Relaxed structures from a DFT study of these cases:
- a 2-atom Rh cluster on α-cristobalite SiO2(101) with 4.9 Cl per nm²
- a single Rh adatom on α-cristobalite SiO2(101) with 4.9 Cl per nm²
- a 3-atom Rh cluster on α-cristobalite SiO2(101) with 4.9 Cl per nm²
- a 4-atom Rh cluster on α-cristobalite SiO2(101) with 4.9 Cl per nm²
- a 5-atom Rh cluster on α-cristobalite SiO2(101) with 4.9 Cl per nm²
- a 6-atom Rh cluster on α-cristobalite SiO2(101) with 4.9 Cl per nm²

They can include metastable forms and reference structures, such as a clean host or a free molecule. Learned potentials proposed many of the starting structures, and made any amorphous part.

A slab (Cl8H8O56Rh4Si32), relaxed in PBEsol with the first 40 atoms held:
108
Lattice="12.8567 0 0 -2.0524 12.6918 0 0 0 27.2" pbc="T T F"
H 7.08 2.814 2
H 3.353 5.987 2
H -0.375 9.16 2
H 8.755 12.333 2
H 1.73 0.184 2.474
H 10.859 3.357 2.474
H 7.132 6.53 2.474
H 3.405 9.703 2.474
O 5.86 1.102 3.332
O 2.133 4.275 3.332
O 11.262 7.448 3.332
O 7.535 10.621 3.332
Si 6.589 2.542 3.355
Si 2.862 5.715 3.355
Si -0.866 8.888 3.355
Si 8.264 12.061 3.355
Si 2.254 0.294 3.843
O 9.267 0.518 3.774
Si 11.383 3.467 3.843
O 5.539 3.691 3.774
Si 7.656 6.64 3.843
O 1.812 6.864 3.774
Si 3.929 9.813 3.843
O 10.941 10.037 3.774
O 0 2.816 3.898
O 9.129 5.989 3.898
O 5.402 9.162 3.898
O 1.675 12.335 3.898
Si 5.232 0.017 4.345
O 2.383 1.84 4.29
Si 1.505 3.19 4.345
O 11.512 5.013 4.29
Si 10.634 6.363 4.345
O 7.785 8.186 4.29
Si 6.907 9.536 4.345
O 4.058 11.359 4.29
O 7.806 2.578 4.414
O 4.078 5.75 4.414
O 0.351 8.923 4.414
O 9.48 12.096 4.414
Si 9.107 1.717 4.857
O 10.414 2.676 4.884
Si 5.379 4.891 4.853
O 6.686 5.848 4.883
Si 1.652 8.063 4.857
O 2.957 9.024 4.882
Si 10.782 11.236 4.854
O -0.769 12.196 4.882
O 5.273 0.652 5.842
O 1.551 3.825 5.843
O 6.933 10.179 5.832
O 10.617 6.977 5.854
O 5.178 4.284 6.341
O 1.462 7.456 6.348
O 10.593 10.638 6.347
O 8.928 1.114 6.357
O 5.664 8.437 7.332
Si 6.432 9.861 7.338
Si 4.81 0.389 7.37
O 0.354 2.104 7.39
Si 1.069 3.558 7.366
Si 10.157 6.789 7.406
O 2.076 11.618 7.435
O 9.442 5.334 7.528
O 11.092 0.62 7.846
Si 9.616 1.281 7.82
O 3.749 1.521 7.826
O 7.338 3.766 7.801
Si 5.865 4.442 7.805
O 0.01 4.695 7.816
O 3.598 6.895 7.839
Si 2.135 7.593 7.821
O -0.064 10.13 7.761
Si -1.551 10.777 7.798
O 5.373 11.022 7.776
O 9.146 7.955 7.868
O 6.032 5.998 8.225
O 2.322 9.148 8.243
O -1.399 12.334 8.23
Si 12.591 0.959 8.348
O 9.742 2.832 8.252
Si 5.087 7.305 8.333
O 6.084 0.489 8.377
O 2.32 3.624 8.396
Si 8.799 4.144 8.402
O 11.47 6.845 8.36
O 7.654 9.915 8.372
Si 1.403 10.473 8.354
Si 5.274 12.245 8.821
O 8.678 0.464 8.885
Si 3.601 2.756 8.873
O 4.926 3.681 8.88
Si -0.151 5.935 8.857
O 1.192 6.837 8.892
O 10.418 9.964 8.873
Si 8.961 9.168 8.996
Cl 5.076 7.966 10.247
Cl -0.205 1.669 10.275
Cl 1.297 11.066 10.287
Cl 8.653 4.609 10.365
Cl -0.481 5.27 10.737
Cl 4.99 11.597 10.745
Cl 3.34 2.093 10.763
Cl 8.874 8.027 10.79
Rh 7.406 12.012 10.922
Rh 9.391 10.411 10.981
Rh 11.624 0.05 11.692
Rh 8.267 11.134 12.973

A slab (Cl8H8O56Rh4Si32), relaxed in rev-vdW-DF2 with the first 40 atoms held:
108
Lattice="12.8567 0 0 -2.0524 12.6918 0 0 0 27.2" pbc="T T F"
H 7.08 2.814 2
H 3.353 5.987 2
H -0.375 9.16 2
H 8.755 12.333 2
H 1.73 0.184 2.474
H 10.859 3.357 2.474
H 7.132 6.53 2.474
H 3.405 9.703 2.474
O 5.86 1.102 3.332
O 2.133 4.275 3.332
O 11.262 7.448 3.332
O 7.535 10.621 3.332
Si 6.589 2.542 3.355
Si 2.862 5.715 3.355
Si -0.866 8.888 3.355
Si 8.264 12.061 3.355
Si 2.254 0.294 3.843
O 9.267 0.518 3.774
Si 11.383 3.467 3.843
O 5.539 3.691 3.774
Si 7.656 6.64 3.843
O 1.812 6.864 3.774
Si 3.929 9.813 3.843
O 10.941 10.037 3.774
O 0 2.816 3.898
O 9.129 5.989 3.898
O 5.402 9.162 3.898
O 1.675 12.335 3.898
Si 5.232 0.017 4.345
O 2.383 1.84 4.29
Si 1.505 3.19 4.345
O 11.512 5.013 4.29
Si 10.634 6.363 4.345
O 7.785 8.186 4.29
Si 6.907 9.536 4.345
O 4.058 11.359 4.29
O 7.806 2.578 4.414
O 4.078 5.75 4.414
O 0.351 8.923 4.414
O 9.48 12.096 4.414
Si 9.106 1.714 4.862
O 10.415 2.675 4.894
Si 5.377 4.889 4.859
O 6.687 5.848 4.892
Si 1.651 8.06 4.863
O 2.958 9.024 4.892
Si 10.779 11.234 4.859
O -0.767 12.195 4.891
O 5.27 0.668 5.84
O 1.552 3.84 5.841
O 6.941 10.186 5.835
O 10.618 6.983 5.854
O 5.17 4.266 6.343
O 10.577 10.623 6.348
O 8.924 1.086 6.355
O 1.457 7.437 6.35
O 5.681 8.438 7.342
Si 6.435 9.876 7.344
Si 4.79 0.4 7.364
O 0.345 2.101 7.363
Si 1.052 3.566 7.361
Si 10.144 6.801 7.405
O 2.073 11.616 7.422
O 9.436 5.337 7.542
O -0.058 10.101 7.732
O 11.095 0.576 7.846
Si 9.622 1.255 7.816
O 3.714 1.525 7.817
O 7.345 3.732 7.785
Si 5.873 4.42 7.803
O -0.02 4.698 7.811
O 3.613 6.874 7.828
Si 2.145 7.574 7.82
O 9.12 7.969 7.847
Si -1.545 10.754 7.792
O 5.361 11.034 7.772
O 9.774 2.817 8.216
O 6.057 5.982 8.211
O 2.341 9.136 8.229
O -1.38 12.32 8.216
Si 12.601 0.944 8.325
Si 5.105 7.289 8.329
Si 1.407 10.456 8.335
O 6.062 0.51 8.38
O 2.297 3.634 8.407
Si 8.809 4.117 8.391
O 11.458 6.867 8.367
O 7.65 9.949 8.398
Si 5.253 12.263 8.817
O 8.67 0.464 8.89
Si 3.583 2.759 8.877
O 4.921 3.672 8.881
Si -0.167 5.941 8.86
O 1.194 6.825 8.896
O 10.425 9.949 8.875
Si 8.955 9.167 9.004
Cl -0.199 1.677 10.253
Cl 5.076 7.937 10.256
Cl 1.268 11.046 10.277
Cl 8.643 4.524 10.375
Cl -0.508 5.269 10.744
Cl 4.963 11.591 10.741
Cl 3.333 2.078 10.771
Cl 8.846 7.953 10.765
Rh 9.431 10.368 11.041
Rh 7.456 11.987 11.022
Rh 11.696 0.012 11.786
Rh 8.333 11.074 13.079

A slab (Cl8H8O56Rh5Si32, net moment 1 μB), relaxed in r2SCAN+rVV10 with the first 40 atoms held:
109
Lattice="12.8567 0 0 -2.0524 12.6918 0 0 0 27.2" pbc="T T F"
H 7.08 2.814 2
H 3.353 5.987 2
H -0.375 9.16 2
H 8.755 12.333 2
H 1.73 0.184 2.474
H 10.859 3.357 2.474
H 7.132 6.53 2.474
H 3.405 9.703 2.474
O 5.86 1.102 3.332
O 2.133 4.275 3.332
O 11.262 7.448 3.332
O 7.535 10.621 3.332
Si 6.589 2.542 3.355
Si 2.862 5.715 3.355
Si -0.866 8.888 3.355
Si 8.264 12.061 3.355
Si 2.254 0.294 3.843
O 9.267 0.518 3.774
Si 11.383 3.467 3.843
O 5.539 3.691 3.774
Si 7.656 6.64 3.843
O 1.812 6.864 3.774
Si 3.929 9.813 3.843
O 10.941 10.037 3.774
O 0 2.816 3.898
O 9.129 5.989 3.898
O 5.402 9.162 3.898
O 1.675 12.335 3.898
Si 5.232 0.017 4.345
O 2.383 1.84 4.29
Si 1.505 3.19 4.345
O 11.512 5.013 4.29
Si 10.634 6.363 4.345
O 7.785 8.186 4.29
Si 6.907 9.536 4.345
O 4.058 11.359 4.29
O 7.806 2.578 4.414
O 4.078 5.75 4.414
O 0.351 8.923 4.414
O 9.48 12.096 4.414
Si 9.104 1.721 4.835
Si 5.375 4.892 4.846
Si 1.65 8.066 4.848
Si 10.774 11.239 4.837
O 10.407 2.677 4.864
O 6.68 5.846 4.865
O 2.954 9.021 4.866
O -0.776 12.19 4.867
O 1.542 3.82 5.836
O 10.683 6.998 5.829
O 6.949 10.16 5.837
O 5.264 0.593 5.853
O 8.913 1.116 6.312
O 5.175 4.305 6.336
O 1.476 7.476 6.34
O 10.531 10.646 6.316
Si 10.178 6.755 7.338
Si 4.897 0.384 7.417
O 0.344 2.105 7.39
Si 1.068 3.547 7.353
O 9.407 5.345 7.396
O 5.79 8.46 7.436
Si 6.454 9.925 7.352
O -0.092 10.172 7.591
O 2.083 11.66 7.599
O 9.143 7.929 7.737
Si -1.576 10.784 7.738
O 11.056 0.653 7.778
Si 9.584 1.326 7.76
O 3.838 1.548 7.806
O 7.322 3.791 7.78
Si 5.85 4.455 7.798
O 0.01 4.683 7.8
O 3.617 7.004 7.831
Si 2.124 7.627 7.816
O 5.398 11.049 7.783
O 9.765 2.887 8.121
O 6.011 6.008 8.217
O -1.457 12.332 8.186
O 6.196 0.488 8.347
Si 12.544 0.958 8.307
Si 8.802 4.163 8.302
O 2.229 9.167 8.278
O 7.762 10.024 8.346
O 2.323 3.598 8.365
O 11.433 6.795 8.353
Si 5.108 7.33 8.353
Si 1.306 10.485 8.354
O 8.629 0.613 8.835
Si 3.617 2.755 8.847
Si -0.152 5.918 8.831
O 1.181 6.818 8.841
Si 9.04 9.133 8.81
O 10.408 9.97 8.825
O 4.906 3.721 8.873
Si 5.314 12.183 8.993
Rh 7.408 11.653 10.113
Cl 12.576 1.642 10.253
Cl 8.735 4.69 10.254
Cl 5.063 7.931 10.298
Cl 0.783 10.92 10.267
Cl 8.848 8.202 10.639
Cl 3.958 11.574 10.627
Cl 3.33 2.061 10.72
Cl -0.458 5.259 10.712
Rh 9.578 12.361 11.226
Rh 5.828 10.659 11.682
Rh 8.322 10.23 11.861
Rh 7.4 12.428 12.401

A slab (Cl8H8O56Rh5Si32, net moment 5 μB), relaxed in r2SCAN+rVV10 with the first 40 atoms held:
109
Lattice="12.8567 0 0 -2.0524 12.6918 0 0 0 27.2" pbc="T T F"
H 7.08 2.814 2
H 3.353 5.987 2
H -0.375 9.16 2
H 8.755 12.333 2
H 1.73 0.184 2.474
H 10.859 3.357 2.474
H 7.132 6.53 2.474
H 3.405 9.703 2.474
O 5.86 1.102 3.332
O 2.133 4.275 3.332
O 11.262 7.448 3.332
O 7.535 10.621 3.332
Si 6.589 2.542 3.355
Si 2.862 5.715 3.355
Si -0.866 8.888 3.355
Si 8.264 12.061 3.355
Si 2.254 0.294 3.843
O 9.267 0.518 3.774
Si 11.383 3.467 3.843
O 5.539 3.691 3.774
Si 7.656 6.64 3.843
O 1.812 6.864 3.774
Si 3.929 9.813 3.843
O 10.941 10.037 3.774
O 0 2.816 3.898
O 9.129 5.989 3.898
O 5.402 9.162 3.898
O 1.675 12.335 3.898
Si 5.232 0.017 4.345
O 2.383 1.84 4.29
Si 1.505 3.19 4.345
O 11.512 5.013 4.29
Si 10.634 6.363 4.345
O 7.785 8.186 4.29
Si 6.907 9.536 4.345
O 4.058 11.359 4.29
O 7.806 2.578 4.414
O 4.078 5.75 4.414
O 0.351 8.923 4.414
O 9.48 12.096 4.414
Si 9.104 1.718 4.845
Si 5.376 4.894 4.841
Si 1.653 8.063 4.849
Si 10.778 11.239 4.84
O 10.407 2.675 4.867
O 6.683 5.844 4.866
O 2.949 9.029 4.862
O -0.775 12.194 4.866
O 5.216 0.62 5.849
O 1.516 3.843 5.822
O 10.655 6.992 5.832
O 6.963 10.185 5.828
O 8.916 1.11 6.327
O 5.172 4.295 6.327
O 1.507 7.445 6.328
O 10.584 10.629 6.319
Si 1.061 3.527 7.334
O 5.799 8.386 7.272
Si 6.483 9.85 7.333
Si 4.794 0.371 7.389
O 0.398 2.057 7.353
O 9.523 5.236 7.404
Si 10.199 6.7 7.35
O 2.016 11.629 7.521
O 7.367 3.76 7.706
O 11.091 0.6 7.755
Si 9.602 1.226 7.786
Si 5.893 4.417 7.766
O -0.037 4.598 7.836
O 3.674 6.983 7.803
Si 2.172 7.575 7.806
O 9.136 7.814 7.824
O -0.118 10.102 7.762
Si -1.593 10.76 7.776
O 5.413 10.958 7.822
O 3.759 1.503 7.886
O 9.727 2.771 8.242
O 6.067 5.963 8.209
O 2.288 9.143 8.182
O -1.435 12.306 8.215
O 6.11 0.444 8.319
Si 12.573 0.944 8.295
O 2.353 3.627 8.29
Si 8.826 4.102 8.307
O 11.48 6.794 8.323
Si 5.168 7.301 8.301
Si 1.347 10.425 8.347
O 7.73 9.912 8.362
O 8.694 0.4 8.826
O 4.998 3.605 8.835
Si -0.139 5.886 8.809
O 1.219 6.719 8.767
Si 9.011 9.06 8.849
O 10.329 9.983 8.822
Si 5.285 12.221 8.828
Si 3.606 2.796 8.853
Cl 5.512 8.243 10.119
Cl 12.491 1.6 10.209
Cl 8.643 4.724 10.226
Cl 1.152 10.997 10.327
Cl -0.592 5.251 10.7
Cl 4.918 11.623 10.717
Cl 3.249 2.129 10.765
Cl 8.832 8.423 10.752
Rh 4.573 5.593 10.992
Rh 3.402 7.596 11.27
Rh 2.595 4.45 11.409
Rh 1.376 8.791 11.373
Rh 1.404 6.436 12.088

A slab (Cl8H8O56Rh5Si32, net moment 3 μB), relaxed in r2SCAN+rVV10 with the first 40 atoms held:
109
Lattice="12.8567 0 0 -2.0524 12.6918 0 0 0 27.2" pbc="T T F"
H 7.08 2.814 2
H 3.353 5.987 2
H -0.375 9.16 2
H 8.755 12.333 2
H 1.73 0.184 2.474
H 10.859 3.357 2.474
H 7.132 6.53 2.474
H 3.405 9.703 2.474
O 5.86 1.102 3.332
O 2.133 4.275 3.332
O 11.262 7.448 3.332
O 7.535 10.621 3.332
Si 6.589 2.542 3.355
Si 2.862 5.715 3.355
Si -0.866 8.888 3.355
Si 8.264 12.061 3.355
Si 2.254 0.294 3.843
O 9.267 0.518 3.774
Si 11.383 3.467 3.843
O 5.539 3.691 3.774
Si 7.656 6.64 3.843
O 1.812 6.864 3.774
Si 3.929 9.813 3.843
O 10.941 10.037 3.774
O 0 2.816 3.898
O 9.129 5.989 3.898
O 5.402 9.162 3.898
O 1.675 12.335 3.898
Si 5.232 0.017 4.345
O 2.383 1.84 4.29
Si 1.505 3.19 4.345
O 11.512 5.013 4.29
Si 10.634 6.363 4.345
O 7.785 8.186 4.29
Si 6.907 9.536 4.345
O 4.058 11.359 4.29
O 7.806 2.578 4.414
O 4.078 5.75 4.414
O 0.351 8.923 4.414
O 9.48 12.096 4.414
Si 9.101 1.719 4.841
Si 5.377 4.894 4.834
Si 1.647 8.063 4.838
Si 10.78 11.239 4.849
O 10.404 2.677 4.866
O 6.677 5.854 4.864
O 2.953 9.016 4.866
O -0.775 12.197 4.865
O 5.243 0.62 5.846
O 1.53 3.8 5.844
O 10.679 7.023 5.817
O 6.959 10.171 5.83
O 8.89 1.109 6.317
O 5.192 4.294 6.311
O 1.459 7.432 6.316
O 10.622 10.64 6.341
Si 4.873 0.473 7.418
Si 1.195 3.574 7.411
Si 10.305 6.764 7.359
O 5.84 8.462 7.441
Si 6.535 9.914 7.361
O 7.498 3.883 7.543
O 9.719 5.276 7.487
O 11.151 0.642 7.575
O 0.454 2.153 7.576
O 2.102 11.731 7.633
Si 9.661 1.241 7.731
Si 5.987 4.432 7.704
O 3.683 6.97 7.683
Si 2.212 7.637 7.728
O 9.207 7.839 7.841
O -0.036 10.198 7.76
Si -1.537 10.798 7.795
O 5.474 11.026 7.83
O 3.904 1.644 7.89
O 0.147 4.734 7.868
O 2.376 9.198 8.066
O 9.791 2.787 8.177
O 6.086 5.986 8.162
O 6.232 0.542 8.299
Si 12.544 0.97 8.339
O 2.504 3.716 8.321
Si 8.917 4.126 8.266
O 11.631 6.935 8.271
Si 5.152 7.278 8.268
O 7.826 9.995 8.327
O -1.454 12.338 8.257
Si 1.437 10.479 8.367
O 8.814 0.422 8.831
O 5.203 3.574 8.797
Si -0.016 6.018 8.809
Si 9.067 9.102 8.842
O 10.421 9.968 8.849
Si 5.371 12.297 8.826
O 1.338 6.898 8.88
Si 3.661 2.806 9.055
Cl 12.042 1.464 10.243
Cl 8.625 4.646 10.206
Cl 4.965 7.84 10.245
Cl 2.469 1.281 10.287
Cl 1.325 10.672 10.377
Cl -0.569 5.458 10.715
Cl 8.712 8.462 10.723
Cl 5.007 11.672 10.712
Rh 4.538 3.992 10.831
Rh 3.28 6.121 10.915
Rh 2.681 2.933 11.945
Rh 1.492 5.013 11.98
Rh 3.684 4.913 13.061

A slab (Cl8H8O56Rh5Si32, net moment 1 μB), relaxed in r2SCAN+rVV10 with the first 40 atoms held:
109
Lattice="12.8567 0 0 -2.0524 12.6918 0 0 0 27.2" pbc="T T F"
H 7.08 2.814 2
H 3.353 5.987 2
H -0.375 9.16 2
H 8.755 12.333 2
H 1.73 0.184 2.474
H 10.859 3.357 2.474
H 7.132 6.53 2.474
H 3.405 9.703 2.474
O 5.86 1.102 3.332
O 2.133 4.275 3.332
O 11.262 7.448 3.332
O 7.535 10.621 3.332
Si 6.589 2.542 3.355
Si 2.862 5.715 3.355
Si -0.866 8.888 3.355
Si 8.264 12.061 3.355
Si 2.254 0.294 3.843
O 9.267 0.518 3.774
Si 11.383 3.467 3.843
O 5.539 3.691 3.774
Si 7.656 6.64 3.843
O 1.812 6.864 3.774
Si 3.929 9.813 3.843
O 10.941 10.037 3.774
O 0 2.816 3.898
O 9.129 5.989 3.898
O 5.402 9.162 3.898
O 1.675 12.335 3.898
Si 5.232 0.017 4.345
O 2.383 1.84 4.29
Si 1.505 3.19 4.345
O 11.512 5.013 4.29
Si 10.634 6.363 4.345
O 7.785 8.186 4.29
Si 6.907 9.536 4.345
O 4.058 11.359 4.29
O 7.806 2.578 4.414
O 4.078 5.75 4.414
O 0.351 8.923 4.414
O 9.48 12.096 4.414
Si 9.105 1.72 4.844
Si 5.374 4.891 4.845
Si 1.651 8.069 4.841
Si 10.779 11.237 4.842
O 10.406 2.678 4.865
O 6.679 5.848 4.866
O 2.957 9.019 4.865
O -0.776 12.193 4.865
O 5.259 0.673 5.821
O 1.522 3.836 5.815
O 10.689 6.984 5.845
O 6.91 10.115 5.856
O 8.939 1.11 6.326
O 5.159 4.298 6.324
O 1.459 7.501 6.34
O 10.582 10.622 6.321
Si 4.738 0.41 7.33
Si 1.099 3.58 7.343
O 2.01 11.626 7.316
O 9.464 5.289 7.384
Si 10.184 6.728 7.356
Si 6.457 9.877 7.386
O 0.355 2.153 7.458
O 5.787 8.41 7.532
O 7.345 3.8 7.72
O 11.076 0.642 7.842
Si 9.587 1.268 7.8
O 3.652 1.496 7.783
Si 5.831 4.363 7.788
O 0.04 4.736 7.764
O 3.582 7 7.819
Si 2.118 7.675 7.804
O 9.15 7.887 7.787
O -0.121 10.13 7.787
Si -1.596 10.789 7.778
O 5.397 11.014 7.809
O 9.722 2.824 8.213
O -1.439 12.345 8.163
O 6.013 0.439 8.331
Si 12.574 0.976 8.349
O 2.406 3.71 8.271
Si 8.804 4.142 8.299
O 5.908 5.902 8.308
O 2.272 9.216 8.254
Si 1.355 10.542 8.297
O 11.406 6.763 8.422
Si 5.061 7.26 8.392
O 7.739 10 8.36
O 8.619 0.488 8.821
O 4.999 3.427 8.789
Si -0.123 5.944 8.81
O 1.145 6.923 8.846
Si 9 9.114 8.834
O 10.329 10.024 8.846
Si 5.231 12.273 8.817
Si 3.5 2.624 9.01
Cl 8.691 4.753 10.228
Cl 1.257 11.281 10.192
Cl 12.571 1.481 10.314
Cl 4.936 7.902 10.347
Rh 2.192 4.373 10.563
Cl -0.227 5.17 10.709
Cl 8.695 8.427 10.704
Cl 4.945 11.626 10.707
Rh 4.592 3.779 10.987
Rh 2.855 1.942 11.075
Rh 3.769 5.97 11.66
Rh 2.986 3.918 12.829
Cl 2.21 1.675 13.435

A slab (Cl8H8O56Rh5Si32, net moment 3 μB), relaxed in PBEsol with the first 40 atoms held:
109
Lattice="12.8567 0 0 -2.0524 12.6918 0 0 0 27.2" pbc="T T F"
H 7.08 2.814 2
H 3.353 5.987 2
H -0.375 9.16 2
H 8.755 12.333 2
H 1.73 0.184 2.474
H 10.859 3.357 2.474
H 7.132 6.53 2.474
H 3.405 9.703 2.474
O 5.86 1.102 3.332
O 2.133 4.275 3.332
O 11.262 7.448 3.332
O 7.535 10.621 3.332
Si 6.589 2.542 3.355
Si 2.862 5.715 3.355
Si -0.866 8.888 3.355
Si 8.264 12.061 3.355
Si 2.254 0.294 3.843
O 9.267 0.518 3.774
Si 11.383 3.467 3.843
O 5.539 3.691 3.774
Si 7.656 6.64 3.843
O 1.812 6.864 3.774
Si 3.929 9.813 3.843
O 10.941 10.037 3.774
O 0 2.816 3.898
O 9.129 5.989 3.898
O 5.402 9.162 3.898
O 1.675 12.335 3.898
Si 5.232 0.017 4.345
O 2.383 1.84 4.29
Si 1.505 3.19 4.345
O 11.512 5.013 4.29
Si 10.634 6.363 4.345
O 7.785 8.186 4.29
Si 6.907 9.536 4.345
O 4.058 11.359 4.29
O 7.806 2.578 4.414
O 4.078 5.75 4.414
O 0.351 8.923 4.414
O 9.48 12.096 4.414
Si 5.377 4.891 4.846
Si 1.659 8.063 4.843
Si 9.109 1.72 4.856
O 10.415 2.679 4.882
O 6.689 5.839 4.874
O 2.951 9.037 4.871
Si 10.782 11.238 4.859
O -0.769 12.198 4.883
O 1.505 3.845 5.825
O 5.201 0.656 5.857
O 10.722 7.003 5.85
O 6.878 10.069 5.875
O 5.192 4.236 6.316
O 1.535 7.405 6.309
O 8.941 1.137 6.359
O 10.604 10.663 6.367
Si 4.785 0.572 7.427
Si 1.083 3.672 7.369
O 9.48 5.361 7.407
Si 10.199 6.801 7.373
Si 6.427 9.952 7.437
O 0.372 2.236 7.561
O 1.871 11.911 7.643
O 7.426 3.789 7.685
Si 5.995 4.557 7.693
Si 2.264 7.743 7.731
O 5.463 11.229 7.73
O 11.111 0.666 7.832
Si 9.632 1.333 7.818
O 0.064 4.864 7.803
O 9.171 7.987 7.76
O 5.658 8.613 7.832
O 2.404 9.368 7.827
Si -1.588 10.844 7.84
O 3.829 1.789 7.921
O 6.161 6.127 7.932
O 3.671 7.003 7.867
O -0.11 10.171 7.863
O 9.834 2.897 8.203
O -1.406 12.406 8.245
O 2.388 3.867 8.297
Si 8.863 4.184 8.315
O 7.776 10.146 8.336
Si 1.402 10.533 8.306
O 6.093 0.613 8.379
Si 12.576 1.03 8.417
O 11.385 6.837 8.499
Si 5.137 7.257 8.654
Si -0.075 6.102 8.83
O 1.104 7.207 8.775
Si 8.979 9.195 8.833
Si 5.301 12.393 8.838
O 8.684 0.625 8.919
Si 3.68 3.101 8.881
O 5.133 3.848 8.894
O 10.338 10.08 8.923
Cl 8.703 4.756 10.255
Cl 12.483 1.546 10.376
Cl 1.47 10.665 10.377
Rh 4.039 5.042 10.661
Rh 1.897 8.334 10.674
Cl 8.553 8.456 10.675
Cl 4.983 11.639 10.688
Cl 0.005 5.38 10.79
Cl 3.378 2.656 10.881
Rh 5.47 7 10.862
Rh 2.234 6.142 11.62
Rh 3.746 7.996 12.092
Cl 5.73 7.411 13.288

A slab (Cl8H8O56Rh5Si32, net moment 3 μB), relaxed in rev-vdW-DF2 with the first 40 atoms held:
109
Lattice="12.8567 0 0 -2.0524 12.6918 0 0 0 27.2" pbc="T T F"
H 7.08 2.814 2
H 3.353 5.987 2
H -0.375 9.16 2
H 8.755 12.333 2
H 1.73 0.184 2.474
H 10.859 3.357 2.474
H 7.132 6.53 2.474
H 3.405 9.703 2.474
O 5.86 1.102 3.332
O 2.133 4.275 3.332
O 11.262 7.448 3.332
O 7.535 10.621 3.332
Si 6.589 2.542 3.355
Si 2.862 5.715 3.355
Si -0.866 8.888 3.355
Si 8.264 12.061 3.355
Si 2.254 0.294 3.843
O 9.267 0.518 3.774
Si 11.383 3.467 3.843
O 5.539 3.691 3.774
Si 7.656 6.64 3.843
O 1.812 6.864 3.774
Si 3.929 9.813 3.843
O 10.941 10.037 3.774
O 0 2.816 3.898
O 9.129 5.989 3.898
O 5.402 9.162 3.898
O 1.675 12.335 3.898
Si 5.232 0.017 4.345
O 2.383 1.84 4.29
Si 1.505 3.19 4.345
O 11.512 5.013 4.29
Si 10.634 6.363 4.345
O 7.785 8.186 4.29
Si 6.907 9.536 4.345
O 4.058 11.359 4.29
O 7.806 2.578 4.414
O 4.078 5.75 4.414
O 0.351 8.923 4.414
O 9.48 12.096 4.414
Si 5.375 4.889 4.849
Si 9.107 1.717 4.863
O 10.417 2.678 4.892
O 6.691 5.837 4.882
Si 1.658 8.056 4.867
O 2.95 9.037 4.883
Si 10.779 11.235 4.862
O -0.766 12.195 4.893
O 1.528 3.842 5.835
O 10.686 7.021 5.833
O 6.907 10.157 5.846
O 5.211 0.645 5.864
O 5.176 4.217 6.315
O 1.542 7.401 6.347
O 8.927 1.124 6.364
O 10.57 10.647 6.363
Si 4.775 0.537 7.426
Si 1.06 3.691 7.376
O 9.449 5.377 7.446
Si 10.159 6.827 7.352
Si 6.391 9.986 7.381
O 0.368 2.233 7.549
O 5.614 8.607 7.603
O 1.887 11.855 7.644
O 7.378 3.767 7.744
Si 5.954 4.557 7.703
O 9.098 8.004 7.709
O 5.404 11.237 7.727
O 11.104 0.657 7.835
Si 9.622 1.326 7.824
O 0.022 4.88 7.761
Si 2.239 7.674 7.808
O -0.134 10.14 7.83
Si -1.61 10.827 7.833
O 3.796 1.762 7.879
O 6.171 6.128 7.903
O 3.675 6.981 7.972
O 2.367 9.298 7.983
O 9.814 2.897 8.2
O -1.405 12.392 8.228
Si 8.834 4.18 8.34
Si 1.362 10.504 8.338
O 6.061 0.625 8.413
Si 12.579 1.024 8.411
O 2.347 3.868 8.356
O 11.393 6.947 8.404
O 7.698 10.147 8.356
Si 5.204 7.324 8.6
Si -0.154 6.091 8.84
Si 8.927 9.199 8.797
O 8.67 0.613 8.926
Si 3.638 3.042 8.864
O 5.004 3.938 8.9
O 1.135 7.087 8.877
O 10.291 10.079 8.916
Si 5.275 12.395 8.853
Cl 8.666 4.724 10.297
Cl 12.497 1.529 10.379
Cl 1.302 10.697 10.409
Cl 8.505 8.394 10.638
Cl -0.425 5.341 10.709
Rh 5.876 7.41 10.739
Cl 4.964 11.63 10.712
Rh 4.414 5.412 10.775
Cl 3.381 2.622 10.854
Rh 2.011 8.375 10.964
Rh 4.183 8.539 11.955
Rh 2.927 6.489 12.154
Cl 6.211 8.405 13.173
